Relaxed structures from a DFT study of a 5-layer stack of WS2 in AbA CaC AcA CaC AbA stacking; sites lettered from the bottom, anions in capitals

They can include metastable forms, forms that only their symmetry keeps from distorting, and reference structures, such as a clean host or a free molecule. Many lattices were held, and may come from another functional.

A free-standing sheet (10 S and 5 W atoms), relaxed in r2SCAN+rVV10:
15
Lattice="2.7482 -1.5867 0 2.7482 1.5867 0 0 0 43" pbc="T T F"
S 0 0 7.421
W 1.832 0 8.986
S 0 0 10.55
S 3.664 0 13.678
W 0 0 15.243
S 3.664 0 16.808
S 0 0 19.935
W 3.664 0 21.5
S 0 0 23.065
S 3.664 0 26.192
W 0 0 27.757
S 3.664 0 29.322
S 0 0 32.45
W 1.832 0 34.014
S 0 0 35.579

A free-standing sheet (10 S and 5 W atoms), relaxed in rev-vdW-DF2:
15
Lattice="2.7455 -1.5851 0 2.7455 1.5851 0 0 0 43" pbc="T T F"
S 0 0 7.496
W 1.83 0 9.075
S 0 0 10.654
S 3.661 0 13.705
W 0 0 15.285
S 3.661 0 16.865
S 0 0 19.92
W 3.661 0 21.5
S 0 0 23.08
S 3.661 0 26.135
W 0 0 27.715
S 3.661 0 29.295
S 0 0 32.346
W 1.83 0 33.925
S 0 0 35.504

A free-standing sheet (10 S and 5 W atoms), relaxed in optB86b-vdW:
15
Lattice="2.7439 -1.5842 0 2.7439 1.5842 0 0 0 43" pbc="T T F"
S 0 0 7.457
W 1.829 0 9.036
S 0 0 10.616
S 3.659 0 13.684
W 0 0 15.264
S 3.659 0 16.844
S 0 0 19.92
W 3.659 0 21.5
S 0 0 23.08
S 3.659 0 26.156
W 0 0 27.736
S 3.659 0 29.316
S 0 0 32.384
W 1.829 0 33.964
S 0 0 35.543

A free-standing sheet (10 S and 5 W atoms), relaxed in LDA:
15
Lattice="2.7114 -1.5654 0 2.7114 1.5654 0 0 0 43" pbc="T T F"
S 0 0 7.778
W 1.808 0 9.342
S 0 0 10.908
S 3.615 0 13.851
W 0 0 15.417
S 3.615 0 16.984
S 0 0 19.933
W 3.615 0 21.5
S 0 0 23.067
S 3.615 0 26.016
W 0 0 27.583
S 3.615 0 29.149
S 0 0 32.092
W 1.808 0 33.658
S 0 0 35.222
